Relaxed structures from a DFT study of an adlayer of CH on Si/Ti-terminated Ti5Si3(0001)

They can include metastable forms and reference structures, such as a clean host or a free molecule. Learned potentials proposed many of the starting structures, and made any amorphous part.

A slab (CHSi36Ti54, net moment 1.7 μB), relaxed in rev-vdW-DF2 with the first 48 atoms held:
92
Lattice="12.894 0 0 -6.447 11.1665 0 0 0 22.5" pbc="T T F"
Si 6.447 0.807 6
Si 2.525 1.458 6
Si 10.369 1.458 6
Ti 0 1.858 6
Ti 4.838 2.793 6
Ti 8.056 2.793 6
Si 0 4.529 6
Si 3.922 5.18 6
Si 8.972 5.18 6
Ti 6.447 5.58 6
Ti -1.609 6.515 6
Ti 1.609 6.515 6
Si 6.447 8.251 6
Si -2.525 8.902 6
Si 2.525 8.902 6
Ti 0 9.303 6
Ti -4.838 10.237 6
Ti 4.838 10.237 6
Ti 4.298 0 7.276
Ti 8.596 0 7.276
Ti -2.149 3.722 7.276
Ti 2.149 3.722 7.276
Ti -4.298 7.444 7.276
Ti 4.298 7.444 7.276
Ti 1.609 0.929 8.552
Ti 11.285 0.929 8.552
Ti 6.447 1.864 8.552
Si 3.922 2.264 8.552
Si 8.972 2.264 8.552
Si 0 2.915 8.552
Ti 4.838 4.651 8.552
Ti 8.056 4.651 8.552
Ti 0 5.586 8.552
Si -2.525 5.987 8.552
Si 2.525 5.987 8.552
Si 6.447 6.637 8.552
Ti -1.609 8.373 8.552
Ti 1.609 8.373 8.552
Ti 6.447 9.308 8.552
Si -3.922 9.709 8.552
Si 3.922 9.709 8.552
Si 0 10.36 8.552
Ti 4.298 0 9.829
Ti 8.596 0 9.829
Ti -2.149 3.722 9.829
Ti 2.149 3.722 9.829
Ti -4.298 7.444 9.829
Ti 4.298 7.444 9.829
Ti 0 1.82 11.029
Ti -4.871 10.257 11.029
Ti 4.871 10.257 11.029
Si 6.447 0.789 11.064
Si 2.557 1.476 11.127
Si 10.337 1.477 11.128
Ti 4.869 2.812 11.081
Ti 8.024 2.812 11.081
Si 0 4.476 11.135
Si 3.906 5.189 11.064
Si 8.986 5.188 11.064
Ti 6.447 5.544 11.081
Ti -1.585 6.529 11.09
Ti 1.586 6.529 11.089
Si 6.447 8.215 11.127
Si -2.571 8.929 11.135
Si 2.571 8.928 11.135
Ti 0 9.275 11.09
Ti 4.369 0.037 12.538
Ti 8.525 0.035 12.538
Ti 2.216 3.764 12.537
Ti 10.678 3.767 12.538
Ti 4.296 7.365 12.537
Ti 8.6 7.364 12.538
Ti 1.534 0.888 13.514
Ti 11.36 0.888 13.514
Ti 6.447 1.84 13.469
Si 0 3.005 13.476
Ti 4.818 4.662 13.469
Ti 8.078 4.663 13.469
Ti 0.001 5.621 13.483
Ti -1.58 8.357 13.483
Ti 1.58 8.356 13.483
Ti 6.447 9.391 13.515
Si -3.844 9.663 13.474
Si 3.845 9.664 13.476
Si 3.959 2.285 13.694
Si 8.937 2.285 13.69
Si -2.48 6.012 13.748
Si 2.482 6.011 13.745
Si 6.447 6.594 13.694
Si 0 10.309 13.747
C 6.447 11.161 14.545
H -6.442 11.158 15.659

A slab (CHSi36Ti54, net moment 2.5 μB), relaxed in rev-vdW-DF2 with the first 48 atoms held:
92
Lattice="12.894 0 0 -6.447 11.1665 0 0 0 22.5" pbc="T T F"
Si 6.447 0.807 6
Si 2.525 1.458 6
Si 10.369 1.458 6
Ti 0 1.858 6
Ti 4.838 2.793 6
Ti 8.056 2.793 6
Si 0 4.529 6
Si 3.922 5.18 6
Si 8.972 5.18 6
Ti 6.447 5.58 6
Ti -1.609 6.515 6
Ti 1.609 6.515 6
Si 6.447 8.251 6
Si -2.525 8.902 6
Si 2.525 8.902 6
Ti 0 9.303 6
Ti -4.838 10.237 6
Ti 4.838 10.237 6
Ti 4.298 0 7.276
Ti 8.596 0 7.276
Ti -2.149 3.722 7.276
Ti 2.149 3.722 7.276
Ti -4.298 7.444 7.276
Ti 4.298 7.444 7.276
Ti 1.609 0.929 8.552
Ti 11.285 0.929 8.552
Ti 6.447 1.864 8.552
Si 3.922 2.264 8.552
Si 8.972 2.264 8.552
Si 0 2.915 8.552
Ti 4.838 4.651 8.552
Ti 8.056 4.651 8.552
Ti 0 5.586 8.552
Si -2.525 5.987 8.552
Si 2.525 5.987 8.552
Si 6.447 6.637 8.552
Ti -1.609 8.373 8.552
Ti 1.609 8.373 8.552
Ti 6.447 9.308 8.552
Si -3.922 9.709 8.552
Si 3.922 9.709 8.552
Si 0 10.36 8.552
Ti 4.298 0 9.829
Ti 8.596 0 9.829
Ti -2.149 3.722 9.829
Ti 2.149 3.722 9.829
Ti -4.298 7.444 9.829
Ti 4.298 7.444 9.829
Ti -1.583 6.521 11.028
Ti 0.008 9.276 11.028
Si 6.45 0.766 11.117
Si 2.562 1.483 11.108
Si 10.367 1.459 11.054
Ti 0.012 1.825 11.08
Ti 4.875 2.812 11.08
Ti 8.043 2.801 11.087
Si -0.006 4.486 11.075
Si 3.888 5.199 11.096
Si 9.008 5.198 11.117
Ti 6.45 5.538 11.08
Ti 1.56 6.544 11.077
Si 6.443 8.206 11.108
Si -2.54 8.911 11.146
Si 2.559 8.929 11.075
Ti -4.856 10.248 11.093
Ti 4.872 10.244 11.08
Ti 4.277 0.001 12.544
Ti 8.662 0.063 12.524
Ti 10.723 3.633 12.524
Ti -4.309 7.462 12.544
Ti 2.135 3.783 12.557
Ti 4.238 7.426 12.557
Ti 1.652 0.907 13.48
Ti 11.272 0.936 13.46
Ti 6.436 1.907 13.466
Ti 8.013 4.639 13.466
Ti 4.803 4.671 13.483
Ti -0.093 5.484 13.507
Ti -1.297 8.193 13.478
Ti 1.651 8.505 13.507
Ti 6.488 9.283 13.48
Si -2.563 5.945 13.562
Si 0.016 10.413 13.562
Si 3.933 2.294 13.658
Si 0.013 2.827 13.671
Si 2.368 6.077 13.735
Si 6.427 6.613 13.658
Si -3.906 9.7 13.695
Si 4.005 9.742 13.672
Si 8.917 2.296 13.751
C 0.701 7.039 14.55
H 0.685 7.057 15.66

A slab (C3H3Si36Ti54, net moment 1.2 μB), relaxed in rev-vdW-DF2 with the first 48 atoms held:
96
Lattice="12.894 0 0 -6.447 11.1665 0 0 0 22.5" pbc="T T F"
Si 6.447 0.807 6
Si 2.525 1.458 6
Si 10.369 1.458 6
Ti 0 1.858 6
Ti 4.838 2.793 6
Ti 8.056 2.793 6
Si 0 4.529 6
Si 3.922 5.18 6
Si 8.972 5.18 6
Ti 6.447 5.58 6
Ti -1.609 6.515 6
Ti 1.609 6.515 6
Si 6.447 8.251 6
Si -2.525 8.902 6
Si 2.525 8.902 6
Ti 0 9.303 6
Ti -4.838 10.237 6
Ti 4.838 10.237 6
Ti 4.298 0 7.276
Ti 8.596 0 7.276
Ti -2.149 3.722 7.276
Ti 2.149 3.722 7.276
Ti -4.298 7.444 7.276
Ti 4.298 7.444 7.276
Ti 1.609 0.929 8.552
Ti 11.285 0.929 8.552
Ti 6.447 1.864 8.552
Si 3.922 2.264 8.552
Si 8.972 2.264 8.552
Si 0 2.915 8.552
Ti 4.838 4.651 8.552
Ti 8.056 4.651 8.552
Ti 0 5.586 8.552
Si -2.525 5.987 8.552
Si 2.525 5.987 8.552
Si 6.447 6.637 8.552
Ti -1.609 8.373 8.552
Ti 1.609 8.373 8.552
Ti 6.447 9.308 8.552
Si -3.922 9.709 8.552
Si 3.922 9.709 8.552
Si 0 10.36 8.552
Ti 4.298 0 9.829
Ti 8.596 0 9.829
Ti -2.149 3.722 9.829
Ti 2.149 3.722 9.829
Ti -4.298 7.444 9.829
Ti 4.298 7.444 9.829
Ti -0.006 1.83 11.031
Ti 8.033 2.784 11.034
Ti 6.426 5.544 11.038
Ti 0 9.266 11.036
Ti -4.859 10.235 11.038
Si 6.458 0.75 11.103
Si 2.539 1.474 11.147
Si 10.351 1.473 11.055
Ti 4.883 2.815 11.087
Si -0.003 4.481 11.091
Si 3.877 5.215 11.098
Si 8.964 5.171 11.118
Ti -1.617 6.506 11.05
Ti 1.552 6.539 11.072
Si 6.449 8.198 11.089
Si 2.543 8.919 11.06
Ti 4.884 10.257 11.08
Si -2.552 8.923 11.202
Ti 10.692 3.712 12.505
Ti 8.606 7.365 12.525
Ti 2.27 11.134 12.521
Ti 4.301 0.097 12.562
Ti 2.198 3.745 12.572
Ti 4.234 7.546 12.55
Ti 1.336 0.725 13.504
Ti 11.28 1.042 13.484
Ti 6.491 1.807 13.501
Ti 7.714 4.469 13.472
Ti -0.099 5.53 13.491
Ti -1.319 8.179 13.504
Ti 6.582 9.24 13.489
Si 8.947 2.268 13.632
Si 0.013 2.915 13.576
Ti 4.721 4.791 13.561
Si 6.414 6.637 13.582
Ti 1.69 8.524 13.558
Si -3.804 9.635 13.558
Si 0.014 10.358 13.559
Si -2.574 5.935 13.654
Si 2.367 6.096 13.698
Si 4.022 2.355 13.759
Si 4.128 9.815 13.771
C 5.686 3.324 14.58
C 0.739 7.031 14.569
C 5.773 10.756 14.576
H 5.682 3.391 15.688
H 0.78 7.112 15.676
H 5.79 10.801 15.685

A slab (C3H3Si36Ti54, net moment 1.2 μB), relaxed in rev-vdW-DF2 with the first 48 atoms held:
96
Lattice="12.894 0 0 -6.447 11.1665 0 0 0 22.5" pbc="T T F"
Si 6.447 0.807 6
Si 2.525 1.458 6
Si 10.369 1.458 6
Ti 0 1.858 6
Ti 4.838 2.793 6
Ti 8.056 2.793 6
Si 0 4.529 6
Si 3.922 5.18 6
Si 8.972 5.18 6
Ti 6.447 5.58 6
Ti -1.609 6.515 6
Ti 1.609 6.515 6
Si 6.447 8.251 6
Si -2.525 8.902 6
Si 2.525 8.902 6
Ti 0 9.303 6
Ti -4.838 10.237 6
Ti 4.838 10.237 6
Ti 4.298 0 7.276
Ti 8.596 0 7.276
Ti -2.149 3.722 7.276
Ti 2.149 3.722 7.276
Ti -4.298 7.444 7.276
Ti 4.298 7.444 7.276
Ti 1.609 0.929 8.552
Ti 11.285 0.929 8.552
Ti 6.447 1.864 8.552
Si 3.922 2.264 8.552
Si 8.972 2.264 8.552
Si 0 2.915 8.552
Ti 4.838 4.651 8.552
Ti 8.056 4.651 8.552
Ti 0 5.586 8.552
Si -2.525 5.987 8.552
Si 2.525 5.987 8.552
Si 6.447 6.637 8.552
Ti -1.609 8.373 8.552
Ti 1.609 8.373 8.552
Ti 6.447 9.308 8.552
Si -3.922 9.709 8.552
Si 3.922 9.709 8.552
Si 0 10.36 8.552
Ti 4.298 0 9.829
Ti 8.596 0 9.829
Ti -2.149 3.722 9.829
Ti 2.149 3.722 9.829
Ti -4.298 7.444 9.829
Ti 4.298 7.444 9.829
Si 6.459 0.79 11.05
Ti 8.049 2.8 11.036
Ti -0.003 9.294 11.035
Ti 4.846 10.24 11.036
Si 2.567 1.485 11.087
Si 10.347 1.456 11.051
Ti 0.004 1.796 11.076
Ti 4.891 2.827 11.076
Si 0.002 4.479 11.087
Si 3.877 5.203 11.088
Ti 6.44 5.561 11.052
Ti -1.589 6.519 11.052
Ti 1.554 6.543 11.076
Si 2.533 8.921 11.05
Ti -4.852 10.253 11.052
Si 9.003 5.19 11.193
Si 6.44 8.22 11.194
Si -2.55 8.924 11.194
Ti 8.595 -0.001 12.49
Ti 4.373 0.095 12.523
Ti 10.79 3.611 12.524
Ti 4.179 7.462 12.524
Ti 2.149 3.721 12.58
Ti -4.299 7.444 12.554
Ti 11.209 0.888 13.483
Ti 6.52 1.817 13.485
Ti 7.714 4.521 13.493
Ti -1.326 8.141 13.495
Ti 1.613 8.459 13.484
Ti 6.506 9.669 13.495
Ti 1.82 0.902 13.559
Si 8.95 2.281 13.628
Ti 4.755 4.847 13.56
Ti -0.129 5.417 13.559
Si -2.615 5.882 13.575
Si 6.401 6.768 13.576
Si -3.785 9.683 13.574
Si 3.949 9.719 13.63
Si -0.004 10.331 13.628
Si 4.081 2.399 13.72
Si 0.037 2.71 13.721
Si 2.329 6.057 13.72
C 0.051 0.823 14.558
C 5.709 3.354 14.558
C 0.688 6.989 14.559
H 0.12 0.804 15.667
H 5.689 3.422 15.666
H 0.639 6.939 15.667

A slab (C3H3Si36Ti54, net moment 1.2 μB), relaxed in rev-vdW-DF2 with the first 48 atoms held:
96
Lattice="12.894 0 0 -6.447 11.1665 0 0 0 22.5" pbc="T T F"
Si 6.447 0.807 6
Si 2.525 1.458 6
Si 10.369 1.458 6
Ti 0 1.858 6
Ti 4.838 2.793 6
Ti 8.056 2.793 6
Si 0 4.529 6
Si 3.922 5.18 6
Si 8.972 5.18 6
Ti 6.447 5.58 6
Ti -1.609 6.515 6
Ti 1.609 6.515 6
Si 6.447 8.251 6
Si -2.525 8.902 6
Si 2.525 8.902 6
Ti 0 9.303 6
Ti -4.838 10.237 6
Ti 4.838 10.237 6
Ti 4.298 0 7.276
Ti 8.596 0 7.276
Ti -2.149 3.722 7.276
Ti 2.149 3.722 7.276
Ti -4.298 7.444 7.276
Ti 4.298 7.444 7.276
Ti 1.609 0.929 8.552
Ti 11.285 0.929 8.552
Ti 6.447 1.864 8.552
Si 3.922 2.264 8.552
Si 8.972 2.264 8.552
Si 0 2.915 8.552
Ti 4.838 4.651 8.552
Ti 8.056 4.651 8.552
Ti 0 5.586 8.552
Si -2.525 5.987 8.552
Si 2.525 5.987 8.552
Si 6.447 6.637 8.552
Ti -1.609 8.373 8.552
Ti 1.609 8.373 8.552
Ti 6.447 9.308 8.552
Si -3.922 9.709 8.552
Si 3.922 9.709 8.552
Si 0 10.36 8.552
Ti 4.298 0 9.829
Ti 8.596 0 9.829
Ti -2.149 3.722 9.829
Ti 2.149 3.722 9.829
Ti -4.298 7.444 9.829
Ti 4.298 7.444 9.829
Ti 0 1.822 11.036
Ti 4.86 2.791 11.039
Ti 6.453 5.55 11.031
Ti -1.586 6.506 11.033
Ti 0.021 9.266 11.039
Si 6.446 0.754 11.089
Si 10.35 1.475 11.061
Ti 8.009 2.813 11.082
Si -0.011 4.473 11.102
Si 3.907 5.197 11.147
Si 8.989 5.194 11.055
Ti 1.564 6.537 11.085
Si 6.45 8.203 11.091
Si -2.518 8.893 11.119
Si 2.57 8.937 11.097
Ti -4.83 10.228 11.051
Ti 4.896 10.262 11.072
Si 2.551 1.479 11.202
Ti 8.661 0.099 12.55
Ti 10.625 3.691 12.52
Ti -4.245 7.433 12.504
Ti -2.159 11.089 12.525
Ti 2.146 3.82 12.562
Ti 4.248 7.467 12.572
Ti 1.318 0.732 13.504
Ti 6.313 1.798 13.489
Ti 5.11 4.448 13.501
Ti 8.06 4.762 13.485
Ti -0.045 5.528 13.501
Ti -1.265 8.191 13.473
Ti 6.547 9.252 13.491
Ti 11.203 1.082 13.559
Si 3.805 2.193 13.559
Si -0.013 2.914 13.559
Si -2.499 5.991 13.632
Si 6.434 6.636 13.573
Ti 1.727 8.516 13.561
Si 0.033 10.361 13.583
Si -3.871 9.656 13.653
Si 4.082 9.818 13.698
Si 8.768 2.369 13.771
Si 2.423 6.079 13.758
C 7.125 3.31 14.583
C 0.759 7.048 14.577
C 5.709 10.755 14.567
H 7.112 3.352 15.691
H 0.766 7.118 15.685
H 5.668 10.843 15.673

A slab (C3H3Si36Ti54, net moment 1.1 μB), relaxed in rev-vdW-DF2 with the first 48 atoms held:
96
Lattice="12.894 0 0 -6.447 11.1665 0 0 0 22.5" pbc="T T F"
Si 6.447 0.807 6
Si 2.525 1.458 6
Si 10.369 1.458 6
Ti 0 1.858 6
Ti 4.838 2.793 6
Ti 8.056 2.793 6
Si 0 4.529 6
Si 3.922 5.18 6
Si 8.972 5.18 6
Ti 6.447 5.58 6
Ti -1.609 6.515 6
Ti 1.609 6.515 6
Si 6.447 8.251 6
Si -2.525 8.902 6
Si 2.525 8.902 6
Ti 0 9.303 6
Ti -4.838 10.237 6
Ti 4.838 10.237 6
Ti 4.298 0 7.276
Ti 8.596 0 7.276
Ti -2.149 3.722 7.276
Ti 2.149 3.722 7.276
Ti -4.298 7.444 7.276
Ti 4.298 7.444 7.276
Ti 1.609 0.929 8.552
Ti 11.285 0.929 8.552
Ti 6.447 1.864 8.552
Si 3.922 2.264 8.552
Si 8.972 2.264 8.552
Si 0 2.915 8.552
Ti 4.838 4.651 8.552
Ti 8.056 4.651 8.552
Ti 0 5.586 8.552
Si -2.525 5.987 8.552
Si 2.525 5.987 8.552
Si 6.447 6.637 8.552
Ti -1.609 8.373 8.552
Ti 1.609 8.373 8.552
Ti 6.447 9.308 8.552
Si -3.922 9.709 8.552
Si 3.922 9.709 8.552
Si 0 10.36 8.552
Ti 4.298 0 9.829
Ti 8.596 0 9.829
Ti -2.149 3.722 9.829
Ti 2.149 3.722 9.829
Ti -4.298 7.444 9.829
Ti 4.298 7.444 9.829
Ti 0.028 1.818 11.015
Ti 4.887 2.789 11.015
Ti 6.475 5.54 11.015
Ti -1.56 6.511 11.015
Ti 0.028 9.262 11.015
Ti 4.887 10.233 11.015
Si 6.44 0.742 11.114
Si 2.577 1.497 11.114
Si 10.38 1.452 11.096
Ti 8.024 2.812 11.098
Si -0.008 4.464 11.114
Si 3.933 5.174 11.097
Si 9.024 5.219 11.114
Ti 1.578 6.534 11.098
Si 6.44 8.186 11.114
Si -2.514 8.896 11.096
Si 2.577 8.941 11.114
Ti -4.869 10.256 11.098
Ti 8.637 0.165 12.562
Ti 10.622 3.604 12.562
Ti 2.19 3.887 12.562
Ti 4.175 7.326 12.562
Ti -4.257 7.609 12.562
Ti -2.271 11.048 12.562
Ti 11.653 0.716 13.468
Ti 1.633 1.046 13.5
Ti 6.358 1.785 13.5
Si 3.907 2.263 13.538
Si -0.007 2.929 13.538
Ti 5.206 4.439 13.468
Ti 8.08 4.768 13.5
Ti -0.089 5.507 13.501
Si -2.541 5.985 13.538
Si 6.44 6.651 13.538
Ti -1.241 8.161 13.469
Ti 1.633 8.49 13.5
Ti 6.358 9.229 13.5
Si 3.907 9.708 13.538
Si -0.007 10.374 13.538
Si 8.785 2.372 13.848
Si 2.337 6.095 13.848
Si -4.109 9.817 13.848
C 7.124 3.331 14.59
C 0.677 7.053 14.59
C -5.77 10.775 14.59
H 7.058 3.37 15.696
H 0.612 7.096 15.696
H -5.836 10.815 15.696

A slab (C4H4Si36Ti54, net moment 1.2 μB), relaxed in rev-vdW-DF2 with the first 48 atoms held:
98
Lattice="12.894 0 0 -6.447 11.1665 0 0 0 22.5" pbc="T T F"
Si 6.447 0.807 6
Si 2.525 1.458 6
Si 10.369 1.458 6
Ti 0 1.858 6
Ti 4.838 2.793 6
Ti 8.056 2.793 6
Si 0 4.529 6
Si 3.922 5.18 6
Si 8.972 5.18 6
Ti 6.447 5.58 6
Ti -1.609 6.515 6
Ti 1.609 6.515 6
Si 6.447 8.251 6
Si -2.525 8.902 6
Si 2.525 8.902 6
Ti 0 9.303 6
Ti -4.838 10.237 6
Ti 4.838 10.237 6
Ti 4.298 0 7.276
Ti 8.596 0 7.276
Ti -2.149 3.722 7.276
Ti 2.149 3.722 7.276
Ti -4.298 7.444 7.276
Ti 4.298 7.444 7.276
Ti 1.609 0.929 8.552
Ti 11.285 0.929 8.552
Ti 6.447 1.864 8.552
Si 3.922 2.264 8.552
Si 8.972 2.264 8.552
Si 0 2.915 8.552
Ti 4.838 4.651 8.552
Ti 8.056 4.651 8.552
Ti 0 5.586 8.552
Si -2.525 5.987 8.552
Si 2.525 5.987 8.552
Si 6.447 6.637 8.552
Ti -1.609 8.373 8.552
Ti 1.609 8.373 8.552
Ti 6.447 9.308 8.552
Si -3.922 9.709 8.552
Si 3.922 9.709 8.552
Si 0 10.36 8.552
Ti 4.298 0 9.829
Ti 8.596 0 9.829
Ti -2.149 3.722 9.829
Ti 2.149 3.722 9.829
Ti -4.298 7.444 9.829
Ti 4.298 7.444 9.829
Ti 4.856 2.842 11.021
Ti 8.038 2.843 11.021
Ti -1.586 6.564 11.021
Ti 1.586 6.564 11.021
Si 6.447 8.299 11.029
Ti -4.851 10.294 10.99
Ti 4.851 10.293 10.99
Si 6.447 0.823 11.073
Si 2.589 1.488 11.115
Si 10.305 1.488 11.114
Ti 0 1.823 11.103
Si 0 4.544 11.093
Si 3.863 5.217 11.139
Si 9.03 5.217 11.139
Ti 6.447 5.576 11.111
Si -2.602 8.928 11.133
Si 2.602 8.928 11.132
Ti 0 9.25 11.098
Ti -1.95 11.108 12.537
Ti 1.951 11.108 12.537
Ti -1.998 3.681 12.553
Ti 1.998 3.68 12.554
Ti 4.612 7.43 12.662
Ti 8.283 7.429 12.662
Ti 0.001 6.032 13.444
Ti 1.695 0.914 13.493
Ti 11.2 0.914 13.491
Si 3.898 2.179 13.526
Ti 6.447 2.246 13.465
Si 8.997 2.179 13.526
Ti 4.64 4.49 13.524
Ti 8.256 4.49 13.526
Si -2.574 5.982 13.533
Si 2.575 5.982 13.533
Ti -1.742 8.334 13.513
Ti 1.744 8.335 13.513
Si -3.879 9.743 13.474
Si 3.881 9.743 13.474
Ti 6.448 9.79 13.481
Si 0 2.74 13.838
Si 6.447 6.093 13.818
Si 0.001 10.124 13.857
C 6.448 7.88 14.12
C 0 0.848 14.634
C 6.447 4.351 14.596
C 0.001 8.221 14.586
H 6.448 8.218 15.186
H -0.002 0.811 15.741
H 6.447 4.23 15.698
H 0.002 8.135 15.692

A slab (C4H4Si36Ti54, net moment 1 μB), relaxed in rev-vdW-DF2 with the first 48 atoms held:
98
Lattice="12.894 0 0 -6.447 11.1665 0 0 0 22.5" pbc="T T F"
Si 6.447 0.807 6
Si 2.525 1.458 6
Si 10.369 1.458 6
Ti 0 1.858 6
Ti 4.838 2.793 6
Ti 8.056 2.793 6
Si 0 4.529 6
Si 3.922 5.18 6
Si 8.972 5.18 6
Ti 6.447 5.58 6
Ti -1.609 6.515 6
Ti 1.609 6.515 6
Si 6.447 8.251 6
Si -2.525 8.902 6
Si 2.525 8.902 6
Ti 0 9.303 6
Ti -4.838 10.237 6
Ti 4.838 10.237 6
Ti 4.298 0 7.276
Ti 8.596 0 7.276
Ti -2.149 3.722 7.276
Ti 2.149 3.722 7.276
Ti -4.298 7.444 7.276
Ti 4.298 7.444 7.276
Ti 1.609 0.929 8.552
Ti 11.285 0.929 8.552
Ti 6.447 1.864 8.552
Si 3.922 2.264 8.552
Si 8.972 2.264 8.552
Si 0 2.915 8.552
Ti 4.838 4.651 8.552
Ti 8.056 4.651 8.552
Ti 0 5.586 8.552
Si -2.525 5.987 8.552
Si 2.525 5.987 8.552
Si 6.447 6.637 8.552
Ti -1.609 8.373 8.552
Ti 1.609 8.373 8.552
Ti 6.447 9.308 8.552
Si -3.922 9.709 8.552
Si 3.922 9.709 8.552
Si 0 10.36 8.552
Ti 4.298 0 9.829
Ti 8.596 0 9.829
Ti -2.149 3.722 9.829
Ti 2.149 3.722 9.829
Ti -4.298 7.444 9.829
Ti 4.298 7.444 9.829
Ti -0.036 1.823 11.043
Ti 7.995 2.812 11.025
Ti 6.432 5.531 11.024
Ti 1.568 6.495 11.001
Si 2.489 8.881 11.04
Ti -0.036 9.277 10.999
Ti -4.879 10.223 11.043
Si 2.51 1.448 11.093
Ti 4.84 2.798 11.083
Si -0.001 4.478 11.074
Si 8.974 5.184 11.081
Ti -1.575 6.533 11.091
Si 6.445 8.176 11.144
Si -2.565 8.922 11.07
Ti 4.845 10.243 11.117
Si 6.463 0.744 11.193
Si 10.294 1.498 11.16
Si 3.876 5.23 11.211
Ti 4.238 0.04 12.478
Ti 2.169 3.643 12.483
Ti -2.15 3.855 12.534
Ti -4.179 7.383 12.529
Ti 4.158 7.715 12.661
Ti 2.31 10.902 12.667
Si 8.996 2.205 13.434
Ti 1.304 0.75 13.484
Ti 7.988 4.645 13.546
Ti 0.081 5.524 13.478
Si 2.58 5.904 13.488
Si 6.409 6.675 13.459
Ti 1.213 8.133 13.498
Ti -1.624 8.465 13.478
Ti 6.683 9.207 13.548
Si -0.045 10.417 13.49
Ti 11.312 1.185 13.561
Ti 6.396 1.946 13.586
Si 3.861 2.22 13.632
Si 0.047 2.968 13.594
Ti 4.934 4.553 13.565
Si -3.852 9.722 13.606
Si -2.369 6.074 13.798
Si 4.393 9.98 13.81
C 2.854 9.091 14.142
C 6.591 3.67 14.6
C -0.736 7.014 14.618
C 5.899 10.846 14.605
H 2.575 8.928 15.212
H 6.8 3.853 15.681
H -0.713 7.029 15.725
H 5.989 10.896 15.709

A slab (C4H4Si36Ti54, net moment 1.2 μB), relaxed in rev-vdW-DF2 with the first 48 atoms held:
98
Lattice="12.894 0 0 -6.447 11.1665 0 0 0 22.5" pbc="T T F"
Si 6.447 0.807 6
Si 2.525 1.458 6
Si 10.369 1.458 6
Ti 0 1.858 6
Ti 4.838 2.793 6
Ti 8.056 2.793 6
Si 0 4.529 6
Si 3.922 5.18 6
Si 8.972 5.18 6
Ti 6.447 5.58 6
Ti -1.609 6.515 6
Ti 1.609 6.515 6
Si 6.447 8.251 6
Si -2.525 8.902 6
Si 2.525 8.902 6
Ti 0 9.303 6
Ti -4.838 10.237 6
Ti 4.838 10.237 6
Ti 4.298 0 7.276
Ti 8.596 0 7.276
Ti -2.149 3.722 7.276
Ti 2.149 3.722 7.276
Ti -4.298 7.444 7.276
Ti 4.298 7.444 7.276
Ti 1.609 0.929 8.552
Ti 11.285 0.929 8.552
Ti 6.447 1.864 8.552
Si 3.922 2.264 8.552
Si 8.972 2.264 8.552
Si 0 2.915 8.552
Ti 4.838 4.651 8.552
Ti 8.056 4.651 8.552
Ti 0 5.586 8.552
Si -2.525 5.987 8.552
Si 2.525 5.987 8.552
Si 6.447 6.637 8.552
Ti -1.609 8.373 8.552
Ti 1.609 8.373 8.552
Ti 6.447 9.308 8.552
Si -3.922 9.709 8.552
Si 3.922 9.709 8.552
Si 0 10.36 8.552
Ti 4.298 0 9.829
Ti 8.596 0 9.829
Ti -2.149 3.722 9.829
Ti 2.149 3.722 9.829
Ti -4.298 7.444 9.829
Ti 4.298 7.444 9.829
Ti -0.03 1.853 11.038
Ti 6.447 5.584 11.04
Ti -1.598 6.519 11.03
Si -2.532 8.896 11.021
Si 6.454 0.743 11.076
Si 10.313 1.486 11.079
Ti 4.828 2.752 11.111
Ti 7.985 2.831 11.08
Si 8.98 5.214 11.062
Ti 1.605 6.523 11.055
Si 6.461 8.237 11.056
Si 2.572 8.928 11.085
Ti 0.015 9.227 11.054
Ti -4.833 10.235 11.065
Ti 4.89 10.276 11.075
Si 2.524 1.462 11.196
Si -0.011 4.499 11.194
Si 3.905 5.186 11.213
Ti 2.132 3.713 12.547
Ti 10.608 3.741 12.516
Ti -4.28 7.503 12.514
Ti 4.365 7.548 12.519
Ti -2.104 11.032 12.504
Ti 8.604 0.012 12.573
Ti 1.254 0.856 13.531
Ti 6.327 1.691 13.532
Ti 5.156 4.381 13.5
Ti 8.057 4.752 13.484
Ti 0.058 5.937 13.495
Ti -1.657 8.319 13.454
Ti 6.493 9.283 13.469
Ti 11.18 1.139 13.555
Si 3.759 2.112 13.631
Si -0.073 3.087 13.576
Si 2.668 5.95 13.567
Si -2.501 6.001 13.61
Si 6.439 6.624 13.611
Ti 1.834 8.335 13.559
Si 8.762 2.346 13.728
Si -3.958 9.784 13.697
Si 4.069 9.856 13.72
Si 0.06 10.147 13.678
C 3.129 0.359 14.345
C 0.06 8.266 14.545
C 7.125 3.267 14.554
C 5.694 10.824 14.555
H 3.49 0.266 15.38
H 7.09 3.259 15.664
H 0.109 8.259 15.655
H 5.692 10.866 15.665
